Relaxed structures: AlAs/GaAs0.5625Sb0.4375 on GaAs(001)

Each layer is strained to the substrate's lattice, and an alloy is one quasirandom cell.

A superlattice of the two layers (Al24As39Ga24Sb9), relaxed in r2SCAN:
96
Lattice="7.9917 0 0 0 7.9917 0 0 0 35.1198" pbc="T T T"
Al -0.001 0.003 0.623
Al 4.001 0.087 0.696
Al 3.98 3.917 0.728
Al 0.02 3.991 0.655
As 1.981 0.014 2.089
As 6.015 0.016 2.091
As 1.98 3.982 2.131
As 6.015 3.984 2.096
Al 1.98 1.99 3.548
Al 6.015 1.999 3.539
Al 1.997 6.003 3.521
Al 5.996 5.996 3.512
As 4 1.996 4.947
As 3.999 5.998 4.943
As 7.99 5.998 4.949
As 7.991 1.996 4.983
Al 3.998 0 6.378
Al 0 4.004 6.388
Al 3.997 3.998 6.375
Al 7.99 7.986 6.391
As 2.001 3.999 7.808
As 5.991 3.999 7.808
As 2.001 7.991 7.808
As 5.991 7.991 7.808
Al 1.998 1.998 9.235
Al 5.993 1.997 9.232
Al 1.999 5.996 9.237
Al 5.993 5.997 9.235
As 3.998 1.995 10.661
As 7.989 1.995 10.66
As 3.998 5.999 10.658
As 7.99 5.998 10.661
Al 0.001 0.001 12.098
Al 4.002 4 12.076
Al 7.983 3.996 12.082
Al 3.994 7.989 12.093
As 2 4.001 13.481
As 5.989 4.001 13.518
As 2.001 7.987 13.528
As 5.99 7.987 13.524
Al 2.015 2.022 14.917
Al 5.976 2.001 14.939
Al 1.995 5.968 14.939
Al 5.992 5.992 14.961
As 0.01 2.024 16.316
As 3.984 2.019 16.373
As 0.008 5.97 16.37
As 3.982 5.968 16.372
Ga 0.066 0.029 17.717
Ga 4.001 3.996 17.849
Ga 7.986 3.966 17.811
Ga 3.911 7.986 17.76
As 1.973 0.018 19.225
As 1.981 3.98 19.238
Sb 6.004 0.005 19.281
As 6.011 3.966 19.289
Ga 1.935 5.995 20.621
Ga 1.992 2 20.694
Ga 5.99 2.069 20.842
Ga 6.09 5.893 20.772
As 0.048 2.012 22.192
As 3.938 2.017 22.2
As 0.07 5.976 22.191
Sb 3.959 5.982 22.239
Ga 0.076 0.001 23.611
Ga 0.095 3.992 23.632
Ga 3.9 0.117 23.727
Ga 3.887 3.885 23.752
As 1.953 0.037 25.191
Sb 6.021 0.044 25.218
As 1.953 3.958 25.197
Sb 6.022 3.957 25.221
Ga 1.99 5.982 26.568
Ga 1.912 2.013 26.683
Ga 5.981 5.999 26.785
Ga 6.116 1.998 26.903
As 0.084 2.026 28.31
Sb 3.95 2.012 28.319
Sb 0.058 5.982 28.301
Sb 3.921 5.969 28.315
Ga 0.114 0.111 29.789
Ga 0.032 3.901 29.878
Ga 3.869 7.988 29.914
Ga 3.981 3.989 29.997
Sb 6.029 0.023 31.33
As 1.947 0.038 31.389
As 6.04 3.945 31.352
As 1.964 3.96 31.388
Ga 6.125 5.895 32.805
Ga 1.89 5.991 32.753
Ga 1.991 2.004 32.875
Ga 5.997 2.065 32.927
As 0.012 2.013 34.336
As 3.983 2.018 34.332
As 0.024 5.975 34.329
Sb 3.993 5.981 34.268
